Relaxed structures from a DFT study of Ir on Si's site in Si3N4 (P63/m)

They can include metastable forms and reference structures, such as a clean host or a free molecule. Learned potentials proposed many of the starting structures, and made any amorphous part.

A periodic cell (IrN96Si71, charge -4, net moment 1 μB), relaxed in HSE06:
168
Lattice="0 -13.173 0 11.4082 -6.5865 0 -3.8027 6.5865 11.6245" pbc="T T T"
Ir 2.142 -13.966 0.181
N 8.619 -15.352 0.719
Si 5.351 -14.677 0.706
Si 10 -14.31 0.724
N 5.304 -12.948 0.741
N 8.957 -11.203 0.721
Si -0.188 -10.469 0.748
Si 7.344 -10.511 0.685
N 7.615 -8.782 0.729
N -0.025 -8.742 0.731
Si 1.575 -8.082 0.729
Si 9.22 -8.127 0.72
Si 6.266 -7.712 0.74
N 1.374 -6.358 0.725
N 9.03 -6.386 0.733
N 5.162 -4.647 0.725
Si 3.575 -3.828 0.699
N 3.837 -2.189 0.656
N 1.407 -11.038 0.781
N 4.821 -8.636 0.758
N 0.924 -2.314 0.761
N 10.385 -17.565 2.196
Si 7.798 -15.838 2.165
N 6.228 -15.142 2.174
N 9.947 -13.372 2.181
Si 5.175 -12.006 2.156
Si 2.218 -11.619 2.21
Si 9.789 -11.644 2.184
N 6.58 -10.96 2.188
N 3.824 -10.924 2.21
Si 4.018 -9.226 2.173
N 10.008 -8.571 2.205
N 2.432 -8.508 2.179
N 6.247 -6.77 2.202
Si 1.371 -5.409 2.173
Si 8.993 -5.425 2.179
Si 6.006 -5.051 2.17
N -0.034 -4.415 2.233
N 2.783 -4.41 2.165
N 7.607 -4.385 2.172
Si 0.201 -2.69 2.192
N 2.368 -13.251 2.341
N 8.617 -15.352 3.62
Si 5.376 -14.678 3.606
Si 10.005 -14.313 3.634
N 5.249 -12.949 3.635
Si -0.208 -10.47 3.646
Si 7.388 -10.489 3.635
N -0.017 -8.75 3.625
N 4.819 -8.727 3.639
Si 1.586 -8.095 3.627
Si 9.195 -8.106 3.642
Si 6.231 -7.729 3.64
N 1.405 -6.37 3.627
N 9.021 -6.377 3.635
N 5.164 -4.614 3.627
Si 3.576 -3.88 3.605
N 3.79 -2.175 3.638
Si 2.395 -1.113 3.6
N 8.967 -11.201 3.656
N 1.386 -11.087 3.683
N 7.601 -8.772 3.662
N 1.012 -2.195 3.658
Si 5.194 -12.011 5.081
Si 2.206 -11.655 5.086
N 3.808 -10.977 5.098
N 6.596 -10.985 5.105
Si 4.011 -9.261 5.075
N 2.433 -8.545 5.074
N -1.436 -6.796 5.094
N 6.199 -6.787 5.096
Si 1.384 -5.425 5.076
Si 8.985 -5.43 5.084
Si -1.597 -5.07 5.116
Si 6.001 -5.063 5.075
N -0.005 -4.396 5.114
N 2.78 -4.394 5.068
N 7.595 -4.399 5.058
Si 0.217 -2.679 5.098
Si 7.801 -2.681 5.061
N -1.376 -1.974 5.097
N 6.22 -1.972 5.066
N 2.364 -0.204 5.123
N -1.024 2.177 5.091
N 8.611 -15.388 6.501
N 5.239 -12.96 6.537
Si -0.207 -10.498 6.544
N -0.006 -8.784 6.503
N 4.835 -8.774 6.525
Si 1.589 -8.115 6.529
Si 6.23 -7.75 6.54
N 1.438 -6.384 6.512
N 9.013 -6.391 6.529
N 5.159 -4.622 6.523
Si 3.588 -3.881 6.517
N 3.804 -2.173 6.519
Si 5.396 -1.514 6.522
Si 2.41 -1.15 6.547
N 1.381 -11.199 6.552
N 9.002 -11.207 6.583
Si 7.421 -10.51 6.562
N 7.613 -8.786 6.553
Si 9.207 -8.116 6.551
Si -1.411 -7.756 6.562
N 1.012 -2.185 6.564
N 2.445 -8.606 7.948
N 7.574 -4.429 7.927
Si 5.206 -12.022 7.998
N 3.821 -10.991 7.99
N 6.604 -10.998 8.012
Si 4.024 -9.277 7.977
N -1.476 -6.85 7.994
N 6.177 -6.807 7.99
Si 1.447 -5.441 7.975
Si 5.986 -5.079 7.984
N 0.027 -4.428 8.035
N 2.778 -4.337 7.954
Si 0.218 -2.705 8.025
Si 7.807 -2.71 7.962
N -1.368 -1.977 8.004
N 6.221 -1.982 7.967
N 2.416 -0.202 7.997
Si -2.434 1.154 7.981
Si 2.22 1.519 7.997
N -1.013 2.141 7.979
Si -1.569 -5.143 8.071
N 0.056 -8.818 9.35
N 1.728 -6.387 9.344
N 4.831 -8.783 9.431
Si 1.622 -8.105 9.414
Si 6.222 -7.753 9.447
N 5.149 -4.625 9.43
N 3.806 -2.195 9.434
Si 5.401 -1.534 9.437
N -2.42 0.209 9.428
N 5.233 0.203 9.446
N 1.381 1.94 9.446
Si -0.204 2.681 9.437
N -2.768 4.288 9.36
Si 7.434 -10.517 9.476
N 7.61 -8.785 9.453
N -2.415 -4.635 9.495
Si 3.547 -3.922 9.465
N 1.011 -2.114 9.453
Si -2.211 -1.507 9.452
Si 2.441 -1.146 9.451
Si -1.337 -7.75 9.604
N -0.445 -6.415 10.419
Si 1.125 -5.549 10.83
Si 5.201 -12.019 10.905
N 3.815 -10.981 10.897
N 6.592 -10.985 10.921
Si 4.005 -9.259 10.889
N 2.448 -8.558 10.881
N 6.162 -6.792 10.889
Si 6 -5.055 10.887
N 2.715 -4.398 10.883
N 7.581 -4.407 10.855
Si 0.222 -2.578 10.935
N 6.232 -1.977 10.876
N -1.369 -1.873 10.905
N 2.442 -0.194 10.902
Si -2.438 1.174 10.886
Si 2.212 1.526 10.907
N -1.015 2.152 10.877
Si -3.54 3.932 10.879
Si -1.509 -5.13 10.968
N 0.007 -4.218 11.015
